Relaxed structures from a DFT study of a free-standing 4.91 nm thick (111) film of CoSi2 (Fm-3m); 48 atomic layers, both faces Si-terminated and cut 0.77 Å above the next Co layer

They can include metastable forms, forms that only their symmetry keeps from distorting, and reference structures, such as a clean host or a free molecule. Many lattices were held, and may come from another functional.

A film (16 Co and 32 Si atoms), relaxed in PBEsol:
48
Lattice="3.757 0 0 1.8785 3.2536 0 0 0 62.5" pbc="T T F"
Si 3.757 2.169 7.598
Co 1.878 1.085 8.246
Si 0 0 9.009
Si 1.878 1.085 10.537
Co 0 0 11.313
Si 3.757 2.169 12.06
Si 0 0 13.616
Co 3.757 2.169 14.368
Si 1.878 1.085 15.129
Si 3.757 2.169 16.669
Co 1.878 1.085 17.433
Si 0 0 18.207
Si 1.878 1.085 19.736
Co 0 0 20.511
Si 3.757 2.169 21.276
Si 0 0 22.816
Co 3.757 2.169 23.578
Si 1.878 1.085 24.347
Si 3.757 2.169 25.881
Co 1.878 1.085 26.649
Si 0 0 27.417
Si 1.878 1.085 28.95
Co 0 0 29.719
Si 3.757 2.169 30.478
Si 0 0 32.022
Co 3.757 2.169 32.781
Si 1.878 1.085 33.55
Si 3.757 2.169 35.083
Co 1.878 1.085 35.851
Si 0 0 36.619
Si 1.878 1.085 38.153
Co 0 0 38.922
Si 3.757 2.169 39.684
Si 0 0 41.224
Co 3.757 2.169 41.989
Si 1.878 1.085 42.764
Si 3.757 2.169 44.293
Co 1.878 1.085 45.067
Si 0 0 45.831
Si 1.878 1.085 47.371
Co 0 0 48.132
Si 3.757 2.169 48.884
Si 0 0 50.44
Co 3.757 2.169 51.187
Si 1.878 1.085 51.963
Si 3.757 2.169 53.491
Co 1.878 1.085 54.254
Si 0 0 54.902

A film (16 Co and 32 Si atoms), relaxed in r2SCAN:
48
Lattice="3.757 0 0 1.8785 3.2536 0 0 0 62.5" pbc="T T F"
Si 3.757 2.169 7.595
Co 1.878 1.085 8.244
Si 0 0 9.014
Si 1.878 1.085 10.53
Co 0 0 11.313
Si 3.757 2.169 12.069
Si 0 0 13.615
Co 3.757 2.169 14.37
Si 1.878 1.085 15.131
Si 3.757 2.169 16.672
Co 1.878 1.085 17.434
Si 0 0 18.208
Si 1.878 1.085 19.738
Co 0 0 20.51
Si 3.757 2.169 21.274
Si 0 0 22.813
Co 3.757 2.169 23.578
Si 1.878 1.085 24.345
Si 3.757 2.169 25.882
Co 1.878 1.085 26.647
Si 0 0 27.416
Si 1.878 1.085 28.95
Co 0 0 29.717
Si 3.757 2.169 30.481
Si 0 0 32.019
Co 3.757 2.169 32.783
Si 1.878 1.085 33.55
Si 3.757 2.169 35.084
Co 1.878 1.085 35.853
Si 0 0 36.618
Si 1.878 1.085 38.155
Co 0 0 38.922
Si 3.757 2.169 39.687
Si 0 0 41.226
Co 3.757 2.169 41.99
Si 1.878 1.085 42.762
Si 3.757 2.169 44.292
Co 1.878 1.085 45.066
Si 0 0 45.828
Si 1.878 1.085 47.369
Co 0 0 48.13
Si 3.757 2.169 48.885
Si 0 0 50.431
Co 3.757 2.169 51.187
Si 1.878 1.085 51.97
Si 3.757 2.169 53.486
Co 1.878 1.085 54.256
Si 0 0 54.905
